Relaxed structures from a DFT study of interstitial H near the interface of nitrided SiO2 on 4H-SiC(11-20)

They can include metastable forms and reference structures, such as a clean host or a free molecule. Learned potentials proposed many of the starting structures, and made any amorphous part.

A periodic cell (C68H5N12O60Si107, charge +1), relaxed in r2SCAN:
252
Lattice="10.6618 0 0 0 10.0772 0 0.2082 1.0451 27.3764" pbc="T T T"
Si 2.602 0.196 0.546
C 2.712 2.14 0.54
Si 0.93 2.882 0.613
Si 8.024 0.406 0.709
Si 9.93 5.383 0.661
Si 6.231 7.825 0.696
Si 0.888 7.856 0.723
C 6.308 9.692 0.685
Si 6.266 2.848 0.766
N 0.859 4.644 0.833
Si 4.593 5.261 0.751
N 0.986 9.613 0.83
N 7.85 2.153 0.901
N 6.211 4.604 0.889
N 4.639 7.028 0.87
N 9.985 7.139 0.88
Si 3.535 7.785 1.937
C 0.036 2.132 2.122
C 8.928 4.671 2.118
C 3.606 9.662 2.082
C 8.957 9.705 2.15
Si 0.065 0.246 2.161
Si 5.382 0.265 2.177
C 5.34 2.146 2.232
Si 3.574 2.739 2.184
Si 8.905 2.781 2.169
C 3.572 4.649 2.197
Si 1.8 5.261 2.179
Si 7.162 5.284 2.191
C 1.848 7.149 2.181
C 7.206 7.172 2.151
Si 8.982 7.805 2.176
H 4.148 8.15 3.48
Si 2.705 0.22 3.706
Si 8.069 0.258 3.73
C 2.694 2.116 3.714
C 8.056 2.161 3.743
Si 0.913 2.752 3.714
C 0.934 4.65 3.736
Si 4.466 5.256 3.743
Si 9.817 5.283 3.721
C 9.838 7.186 3.741
Si 6.369 7.807 3.75
C 0.935 9.689 3.727
C 6.281 9.691 3.718
Si 6.261 2.772 3.758
C 6.265 4.683 3.751
C 4.569 7.189 3.841
Si 0.96 7.803 3.751
Si 0.059 0.244 5.282
Si 5.397 0.241 5.276
C 0.049 2.137 5.266
C 5.379 2.136 5.282
Si 3.599 2.75 5.273
Si 8.936 2.764 5.288
C 3.601 4.651 5.28
C 8.937 4.653 5.266
Si 1.819 5.27 5.285
Si 7.164 5.283 5.294
C 1.845 7.169 5.282
C 7.196 7.177 5.288
Si 8.967 7.804 5.293
C 3.614 9.676 5.258
C 8.944 9.693 5.27
Si 3.608 7.791 5.394
C 2.717 2.137 6.813
C 8.049 2.139 6.823
Si 0.938 2.758 6.818
Si 6.271 2.76 6.827
C 0.94 4.646 6.818
C 6.275 4.65 6.824
Si 4.499 5.269 6.837
Si 9.829 5.28 6.82
C 9.842 7.176 6.822
Si 0.95 7.8 6.832
Si 6.293 7.803 6.83
C 0.947 9.688 6.821
C 6.278 9.689 6.809
Si 2.72 10.322 6.821
Si 8.058 10.323 6.822
C 4.517 7.165 6.866
C 5.382 2.138 8.352
C 10.715 2.134 8.354
Si 3.605 2.758 8.37
Si 8.938 2.759 8.371
C 3.606 4.645 8.361
C 8.94 4.648 8.355
Si 1.83 5.277 8.364
Si 7.167 5.282 8.367
C 1.843 7.173 8.354
C 7.177 7.175 8.351
Si 3.616 7.8 8.395
Si 8.951 7.8 8.364
C 3.611 9.69 8.357
C 8.946 9.688 8.355
Si 5.39 10.322 8.355
Si 10.721 10.319 8.375
C 2.713 2.135 9.91
C 8.045 2.137 9.907
Si 0.934 2.754 9.907
Si 6.268 2.764 9.895
C 0.94 4.643 9.894
C 6.275 4.652 9.896
Si 4.5 5.28 9.904
Si 9.825 5.275 9.904
C 4.514 7.178 9.915
C 9.842 7.171 9.889
Si 0.957 7.795 9.899
Si 6.29 7.802 9.895
C 0.949 9.685 9.919
C 6.28 9.689 9.879
Si 2.724 10.318 9.915
Si 8.058 10.32 9.903
C 5.384 2.148 11.421
C 10.706 2.129 11.439
C 8.926 4.641 11.444
C 3.62 4.657 11.434
Si 1.835 5.268 11.433
Si 7.153 5.286 11.442
C 1.852 7.175 11.415
C 7.181 7.183 11.417
Si 8.967 7.8 11.431
C 8.943 9.692 11.44
Si 5.401 10.324 11.417
Si 8.922 2.747 11.466
Si 3.594 2.765 11.46
Si 3.632 7.8 11.461
C 3.613 9.697 11.455
Si 10.72 10.309 11.479
C 2.669 2.145 13.037
C 8.022 2.127 13.039
Si 0.893 2.722 13.013
Si 6.254 2.772 12.983
C 0.933 4.626 12.975
C 6.268 4.662 13.015
Si 4.483 5.291 13.002
Si 9.846 5.284 12.961
C 4.555 7.173 13.018
C 9.89 7.171 12.957
Si 0.997 7.789 12.977
Si 6.321 7.799 12.98
C 6.295 9.693 12.951
Si 2.707 10.338 13.009
Si 8.072 10.3 13.014
C 0.953 9.677 13.075
N 2.016 7.106 14.237
N 10.576 2.004 14.322
N 5.226 2.142 14.254
N 3.493 4.626 14.31
N 7.325 7.138 14.275
N 9.012 9.58 14.345
Si 1.883 5.371 14.414
Si 8.938 7.818 14.441
Si 5.349 10.456 14.375
Si 8.993 2.766 14.541
Si 3.645 2.874 14.472
C 8.999 4.669 14.544
Si 7.242 5.379 14.469
Si 3.59 7.822 14.486
C 3.652 9.688 14.483
Si 10.601 10.329 14.566
H 3.143 10.044 15.39
O 6.354 10.114 15.58
O 0.918 5.153 15.728
O 9.647 7.11 15.747
H 8.411 2.268 15.805
O 6.459 4.925 15.806
Si 9.979 5.499 15.919
O 4.185 7.314 15.906
O 3.145 2.517 15.995
O 0.446 9.887 16.075
O 4.155 4.678 17.123
Si 5.738 5.044 17.231
Si 6.397 10.011 17.164
Si 3.334 3.318 17.414
O 9.531 5.048 17.407
Si 4.64 7.589 17.432
O 5.137 9.114 17.621
O 7.778 9.33 17.583
Si 0.531 9.966 17.71
O 6.412 1.407 17.775
O 5.843 6.56 17.767
O 0.381 1.441 18.106
O 1.894 3.577 18.07
O 6.407 3.993 18.251
O 1.958 9.435 18.259
O 4.218 2.5 18.509
O 3.423 7.329 18.462
O 10.083 9.137 18.568
Si 5.827 2.559 18.715
Si 0.937 2.656 18.995
Si 9.866 5.014 18.987
Si 8.529 9.273 19.006
O 0.425 6.04 19.308
Si 2.742 8.505 19.334
O 10.318 3.53 19.443
O 7.888 8.014 19.789
O 8.611 5.479 19.912
O 8.264 10.579 19.942
O 3.941 9.312 20.055
O 1.816 2.139 20.248
O 6.301 2.321 20.226
O 1.78 7.908 20.496
Si 0.656 6.784 20.732
Si 8.429 6.857 20.764
Si 7.204 1.194 20.958
O 9.896 7.391 21.235
Si 4.557 9.774 21.467
O 6.142 10.138 21.46
Si 2.346 1.825 21.722
O 3.735 1.028 21.847
O 1.04 5.704 21.888
O 7.457 6.628 22.029
O 8.053 1.947 22.122
O 1.158 0.976 22.444
O 4.296 8.579 22.529
O 2.636 3.163 22.598
O 9.685 4.103 22.636
O 7 4.212 22.929
Si 8.324 3.27 23.023
Si 0.184 5.144 23.145
Si 6.833 5.788 23.277
O 5.297 6.297 23.552
Si 4.934 7.874 23.824
O 10.181 6.351 23.966
Si 1.01 10.843 24.035
O 6.381 8.53 24.061
Si 2.312 3.381 24.163
O 1.205 4.536 24.238
O 10.128 10.715 24.426
O 1.891 9.577 24.488
O 8.578 2.79 24.563
O 7.678 5.98 24.66
O 1.652 2.046 24.8
O 8.891 8.253 25.03
O 7.557 10.52 25.025
O 3.604 3.729 25.063
Si 9.089 6.65 25.091
O 3.999 8.214 25.126
Si 8.892 1.336 25.177
Si 7.438 8.928 25.18
Si 2.833 9.17 25.723
Si 4.042 3.986 26.585
O 9.517 6.119 26.568
O 6.933 8.388 26.621
O 3.375 10.485 26.592
O 9.179 1.321 26.769
O 5.592 3.47 26.819
H 0.393 3.609 26.76
O 4.11 5.616 26.822
O 1.877 8.375 26.773
H 5.982 11.076 27.164

A periodic cell (C68H5N12O60Si107, net moment 1 μB), relaxed in r2SCAN:
252
Lattice="10.6618 0 0 0 10.0772 0 0.2082 1.0451 27.3764" pbc="T T T"
Si 2.633 0.173 0.592
C 2.722 2.13 0.555
Si 0.946 2.883 0.632
Si 8.016 0.402 0.725
Si 9.949 5.386 0.679
Si 6.198 7.817 0.708
C 6.303 9.69 0.699
Si 6.268 2.855 0.78
N 0.873 4.645 0.848
Si 4.59 5.286 0.765
Si 0.926 7.847 0.76
N 1.002 9.609 0.846
N 7.853 2.152 0.906
N 6.214 4.608 0.892
N 4.623 7.039 0.901
N 10.005 7.138 0.895
C 0.039 2.128 2.128
C 8.93 4.67 2.121
C 3.618 9.665 2.123
Si 0.073 0.242 2.167
Si 5.378 0.265 2.198
C 5.35 2.146 2.243
Si 3.584 2.736 2.195
Si 8.911 2.78 2.174
C 3.588 4.623 2.194
Si 1.821 5.27 2.207
Si 7.161 5.286 2.197
C 1.869 7.164 2.211
C 7.204 7.173 2.151
Si 3.647 7.764 2.199
Si 8.977 7.8 2.179
C 8.961 9.702 2.156
Si 2.719 0.221 3.71
Si 8.07 0.252 3.734
C 2.694 2.118 3.725
C 8.064 2.154 3.749
Si 0.914 2.745 3.721
C 0.912 4.628 3.745
Si 9.813 5.282 3.725
C 9.826 7.185 3.749
Si 6.305 7.804 3.732
C 0.935 9.694 3.739
C 6.288 9.694 3.728
Si 6.27 2.771 3.762
C 6.282 4.664 3.757
Si 4.475 5.275 3.761
H 2.727 5.983 3.765
C 4.523 7.19 3.764
Si 0.949 7.806 3.753
Si 0.058 0.242 5.285
Si 5.397 0.241 5.273
C 0.048 2.134 5.278
C 5.385 2.134 5.289
Si 3.602 2.742 5.279
Si 8.938 2.764 5.29
C 3.616 4.621 5.312
C 8.935 4.654 5.275
Si 1.834 5.273 5.271
Si 7.16 5.285 5.29
C 1.836 7.186 5.294
C 7.174 7.18 5.277
Si 3.623 7.809 5.296
Si 8.948 7.802 5.287
C 3.614 9.693 5.266
C 8.944 9.691 5.278
C 2.715 2.132 6.824
C 8.048 2.139 6.83
Si 0.94 2.761 6.818
Si 6.271 2.763 6.825
C 0.942 4.649 6.823
C 6.276 4.652 6.83
Si 4.499 5.276 6.834
Si 9.83 5.282 6.817
C 4.503 7.175 6.831
C 9.834 7.177 6.824
Si 0.945 7.802 6.831
Si 6.28 7.801 6.816
C 0.945 9.689 6.83
C 6.277 9.689 6.814
Si 2.721 10.319 6.818
Si 8.055 10.322 6.82
C 7.171 7.177 8.35
C 5.381 2.139 8.357
C 10.714 2.136 8.361
Si 3.604 2.761 8.367
Si 8.937 2.761 8.369
C 3.606 4.65 8.368
C 8.94 4.649 8.36
Si 1.829 5.279 8.36
Si 7.166 5.284 8.363
C 1.839 7.175 8.357
Si 3.615 7.8 8.368
Si 8.946 7.8 8.358
C 3.61 9.69 8.361
C 8.944 9.689 8.36
Si 5.388 10.322 8.351
Si 10.72 10.32 8.374
C 2.713 2.137 9.915
C 8.044 2.138 9.912
Si 0.933 2.756 9.905
Si 6.266 2.765 9.893
C 0.939 4.645 9.898
C 6.274 4.654 9.9
Si 4.499 5.283 9.901
Si 9.825 5.276 9.901
C 4.51 7.18 9.906
C 9.84 7.172 9.891
Si 0.956 7.796 9.894
Si 6.287 7.803 9.887
C 0.948 9.686 9.924
C 6.279 9.691 9.882
Si 2.724 10.318 9.911
Si 8.057 10.321 9.901
C 5.383 2.15 11.425
C 10.705 2.131 11.443
C 8.925 4.642 11.447
C 3.62 4.658 11.438
Si 1.834 5.269 11.431
Si 7.152 5.287 11.439
C 1.85 7.176 11.417
C 7.179 7.184 11.417
Si 8.966 7.801 11.427
C 8.942 9.693 11.443
Si 5.4 10.325 11.414
Si 8.921 2.748 11.464
Si 3.594 2.766 11.458
Si 3.631 7.801 11.451
C 3.612 9.698 11.457
Si 10.719 10.31 11.477
C 2.668 2.146 13.041
C 8.021 2.128 13.043
Si 0.892 2.723 13.013
Si 6.252 2.772 12.982
C 0.932 4.627 12.978
C 6.267 4.662 13.018
Si 4.482 5.291 12.999
Si 9.845 5.284 12.96
C 4.554 7.174 13.017
C 9.889 7.172 12.959
Si 0.997 7.79 12.975
Si 6.32 7.799 12.976
C 6.295 9.694 12.954
Si 2.707 10.338 13.007
Si 8.072 10.3 13.012
C 0.952 9.678 13.079
N 2.015 7.107 14.241
N 10.576 2.006 14.327
N 5.226 2.144 14.259
N 3.493 4.627 14.315
N 7.324 7.14 14.277
Si 1.883 5.372 14.413
Si 8.938 7.818 14.439
N 9.011 9.58 14.35
Si 5.349 10.457 14.373
Si 8.992 2.766 14.54
Si 3.644 2.874 14.472
C 8.998 4.669 14.547
Si 7.241 5.38 14.466
Si 3.591 7.822 14.481
C 3.652 9.688 14.485
Si 10.601 10.33 14.566
H 3.142 10.043 15.39
O 6.351 10.115 15.584
O 0.918 5.155 15.731
O 9.645 7.111 15.75
H 8.412 2.272 15.807
O 6.46 4.929 15.809
Si 9.979 5.5 15.918
O 4.184 7.317 15.907
O 3.144 2.52 15.999
O 0.444 9.894 16.082
O 4.154 4.68 17.131
Si 5.737 5.047 17.231
Si 6.397 10.013 17.166
Si 3.334 3.318 17.417
O 9.535 5.052 17.41
Si 4.638 7.593 17.431
O 5.137 9.117 17.626
O 7.776 9.331 17.59
Si 0.532 9.97 17.716
O 6.414 1.408 17.778
O 5.84 6.562 17.77
O 0.386 1.443 18.122
O 1.899 3.575 18.083
O 6.407 3.996 18.252
O 1.958 9.437 18.267
O 4.22 2.5 18.511
O 3.423 7.332 18.464
O 10.082 9.14 18.572
Si 5.829 2.561 18.717
Si 0.941 2.657 19.012
Si 9.87 5.019 18.99
Si 8.528 9.276 19.012
O 0.431 6.042 19.313
Si 2.745 8.507 19.341
O 10.319 3.534 19.447
O 7.888 8.017 19.796
O 8.615 5.486 19.911
O 8.266 10.584 19.944
O 3.944 9.311 20.062
O 6.305 2.325 20.227
O 1.811 2.146 20.271
O 1.784 7.909 20.5
Si 0.659 6.785 20.74
Si 8.431 6.86 20.772
Si 7.207 1.2 20.965
O 9.899 7.399 21.232
Si 4.561 9.775 21.477
O 6.146 10.143 21.459
Si 2.348 1.827 21.746
O 3.744 1.035 21.843
O 1.038 5.707 21.895
O 7.462 6.624 22.034
O 8.058 1.956 22.121
O 1.173 0.966 22.468
O 4.303 8.579 22.535
O 2.643 3.163 22.619
O 9.689 4.108 22.641
O 7.007 4.214 22.937
Si 8.331 3.273 23.036
Si 0.185 5.151 23.16
Si 6.84 5.791 23.292
O 5.303 6.301 23.555
Si 4.941 7.878 23.839
O 10.177 6.36 23.968
O 6.394 8.53 24.054
Si 1.023 10.838 24.065
Si 2.318 3.388 24.189
O 1.21 4.545 24.244
O 10.136 10.713 24.437
O 1.915 9.584 24.515
O 8.591 2.786 24.567
O 7.689 5.98 24.669
O 1.647 2.056 24.815
O 8.888 8.257 25.043
O 7.561 10.522 25.013
O 3.607 3.738 25.081
Si 9.097 6.657 25.112
O 4.01 8.217 25.134
Si 8.898 1.33 25.192
Si 7.433 8.933 25.194
Si 2.852 9.17 25.764
Si 4.045 3.994 26.612
O 9.536 6.123 26.577
O 6.909 8.397 26.62
O 3.394 10.488 26.61
O 9.172 1.315 26.779
O 5.597 3.474 26.828
H 0.41 3.614 26.775
O 4.117 5.624 26.828
O 1.882 8.368 26.786
H 5.972 11.082 27.185

A periodic cell (C68H5N12O60Si107, net moment 1 μB), relaxed in r2SCAN:
252
Lattice="10.6618 0 0 0 10.0772 0 0.2082 1.0451 27.3764" pbc="T T T"
C 2.739 2.096 0.549
Si 2.644 0.137 0.59
Si 0.952 2.828 0.616
Si 8.035 0.379 0.729
Si 9.964 5.357 0.682
Si 0.928 7.827 0.672
Si 6.262 7.791 0.699
C 6.326 9.665 0.699
Si 6.291 2.823 0.783
N 0.882 4.585 0.814
Si 4.632 5.251 0.76
N 7.876 2.127 0.909
N 6.249 4.574 0.892
N 4.704 7.002 0.863
N 10.03 7.109 0.925
N 1.01 9.577 0.855
C 2.026 7.045 1.936
C 0.051 2.108 2.13
C 8.951 4.648 2.127
Si 1.86 5.205 2.135
Si 3.726 7.727 2.134
C 3.632 9.632 2.116
Si 0.08 0.223 2.169
Si 5.392 0.239 2.197
C 5.368 2.118 2.243
Si 3.605 2.71 2.193
Si 8.925 2.759 2.18
C 3.619 4.595 2.199
Si 7.183 5.265 2.201
C 7.226 7.153 2.163
Si 8.991 7.786 2.191
C 8.971 9.683 2.168
H 1.6 7.436 2.866
Si 2.732 0.205 3.707
Si 8.066 0.243 3.745
C 2.706 2.106 3.722
Si 0.927 2.746 3.72
C 0.955 4.66 3.72
Si 9.831 5.271 3.729
C 4.509 7.16 3.745
Si 6.3 7.785 3.738
C 6.287 9.676 3.732
C 8.072 2.144 3.754
Si 6.279 2.755 3.766
C 6.292 4.65 3.76
Si 4.498 5.256 3.753
C 9.76 7.159 3.776
C 0.937 9.75 3.751
Si 0.637 8.016 4.275
Si 5.395 0.232 5.278
Si 0.042 0.252 5.322
C 5.385 2.128 5.292
C 0.049 2.152 5.287
Si 3.603 2.745 5.276
Si 8.937 2.764 5.3
C 3.606 4.636 5.287
C 8.94 4.65 5.279
Si 1.828 5.267 5.28
Si 7.161 5.281 5.298
C 1.858 7.154 5.339
C 7.147 7.174 5.298
Si 3.62 7.793 5.283
Si 8.919 7.812 5.332
C 3.611 9.68 5.268
C 8.919 9.704 5.297
C 2.716 2.136 6.824
C 8.044 2.142 6.842
Si 0.938 2.764 6.828
Si 6.267 2.76 6.833
C 6.27 4.648 6.834
C 0.94 4.65 6.826
Si 4.491 5.276 6.829
Si 9.823 5.277 6.831
C 4.488 7.172 6.833
Si 6.261 7.798 6.831
C 6.266 9.686 6.827
Si 2.72 10.321 6.828
Si 8.039 10.327 6.837
C 9.815 7.165 6.856
Si 0.926 7.814 6.859
C 0.948 9.706 6.861
C 5.376 2.138 8.365
C 10.708 2.141 8.372
Si 3.6 2.761 8.372
Si 8.931 2.761 8.383
C 8.932 4.646 8.371
C 3.601 4.65 8.368
Si 1.824 5.284 8.369
Si 7.158 5.282 8.37
C 1.828 7.177 8.383
C 7.158 7.176 8.363
Si 3.602 7.8 8.374
Si 8.933 7.798 8.381
C 3.605 9.69 8.371
C 8.937 9.69 8.374
Si 5.38 10.32 8.363
Si 10.716 10.326 8.395
C 2.707 2.137 9.921
C 8.038 2.137 9.924
Si 0.927 2.758 9.915
Si 6.261 2.764 9.902
C 0.934 4.646 9.906
C 6.267 4.653 9.908
Si 4.492 5.283 9.905
Si 9.818 5.277 9.912
C 4.502 7.18 9.913
C 9.831 7.173 9.909
Si 0.948 7.798 9.915
Si 6.277 7.802 9.899
C 0.941 9.687 9.942
C 6.273 9.69 9.894
Si 2.717 10.318 9.92
Si 8.05 10.32 9.915
C 5.377 2.15 11.433
C 3.614 4.659 11.443
Si 1.828 5.27 11.439
Si 7.146 5.288 11.447
C 1.843 7.177 11.434
C 7.172 7.184 11.428
Si 8.959 7.802 11.442
Si 5.394 10.325 11.425
C 10.7 2.132 11.454
Si 8.916 2.748 11.475
Si 3.588 2.767 11.465
C 8.919 4.642 11.457
Si 3.624 7.801 11.459
C 3.606 9.698 11.467
C 8.935 9.694 11.457
Si 10.713 10.311 11.492
C 2.662 2.146 13.049
Si 0.887 2.724 13.022
Si 6.247 2.773 12.989
C 0.927 4.628 12.987
C 6.262 4.663 13.025
Si 4.477 5.292 13.005
Si 9.84 5.285 12.969
C 4.548 7.174 13.024
C 9.884 7.173 12.974
Si 0.991 7.791 12.99
Si 6.314 7.799 12.987
C 6.289 9.694 12.964
Si 2.702 10.338 13.018
Si 8.066 10.3 13.024
C 8.015 2.128 13.053
C 0.947 9.679 13.093
N 10.571 2.007 14.338
N 5.221 2.145 14.266
N 3.488 4.627 14.322
N 2.011 7.108 14.256
N 7.318 7.14 14.288
Si 1.878 5.372 14.421
N 9.006 9.581 14.363
Si 5.345 10.459 14.383
Si 8.987 2.767 14.549
Si 3.641 2.875 14.476
Si 7.238 5.381 14.473
Si 3.588 7.822 14.489
Si 8.931 7.819 14.452
C 3.648 9.688 14.495
C 8.994 4.67 14.554
Si 10.596 10.331 14.576
H 3.137 10.043 15.401
O 6.351 10.124 15.593
O 0.913 5.154 15.739
H 8.408 2.274 15.818
O 6.465 4.924 15.818
O 9.637 7.11 15.763
Si 9.974 5.499 15.925
O 4.191 7.314 15.911
O 3.148 2.518 16.005
O 0.443 9.895 16.09
O 4.161 4.682 17.135
Si 5.744 5.046 17.24
Si 6.4 10.013 17.173
Si 3.34 3.321 17.418
O 9.532 5.046 17.416
Si 4.643 7.59 17.434
O 5.14 9.115 17.63
O 7.779 9.326 17.594
Si 0.536 9.973 17.722
O 6.418 1.405 17.794
O 5.846 6.562 17.777
O 0.391 1.446 18.128
O 1.901 3.586 18.072
O 6.412 3.995 18.263
O 1.963 9.441 18.27
O 4.224 2.503 18.515
O 3.425 7.331 18.463
O 10.087 9.143 18.579
Si 5.832 2.561 18.728
Si 0.953 2.665 19.007
Si 9.877 5.019 18.994
Si 8.531 9.274 19.016
O 0.434 6.051 19.306
Si 2.752 8.509 19.34
O 10.334 3.539 19.455
O 7.897 8.014 19.803
O 8.625 5.482 19.921
O 8.264 10.581 19.946
O 3.957 9.308 20.06
O 1.851 2.162 20.249
O 6.307 2.326 20.239
O 1.792 7.913 20.501
Si 0.669 6.787 20.735
Si 8.443 6.858 20.779
Si 7.212 1.197 20.971
O 9.912 7.398 21.238
Si 4.566 9.761 21.481
O 6.148 10.144 21.469
Si 2.362 1.84 21.73
O 3.729 1.005 21.86
O 1.055 5.7 21.879
O 7.479 6.62 22.044
O 8.076 1.943 22.125
O 1.14 1.03 22.435
O 4.328 8.548 22.523
O 2.687 3.169 22.604
O 9.729 4.081 22.638
O 7.045 4.201 22.941
Si 8.366 3.256 23.037
Si 0.217 5.136 23.15
Si 6.864 5.776 23.297
O 5.324 6.277 23.557
Si 4.954 7.853 23.835
O 10.197 6.333 23.963
Si 1.046 10.86 24.028
O 6.397 8.517 24.071
Si 2.358 3.39 24.174
O 1.261 4.557 24.231
O 2.004 9.627 24.398
O 10.18 10.688 24.457
O 8.635 2.769 24.568
O 7.707 5.969 24.675
O 1.665 2.068 24.797
O 8.923 8.244 24.993
O 7.596 10.51 24.989
O 3.647 3.716 25.074
Si 9.121 6.645 25.103
O 4.005 8.182 25.119
Si 8.932 1.312 25.193
Si 7.472 8.92 25.176
Si 2.843 9.163 25.695
Si 4.07 3.96 26.611
O 9.55 6.124 26.575
O 1.764 8.392 26.625
O 7.009 8.385 26.622
O 3.385 10.439 26.606
O 9.19 1.286 26.783
O 5.621 3.441 26.831
H 0.417 3.535 26.765
O 4.145 5.59 26.832
H 5.997 11.052 27.182
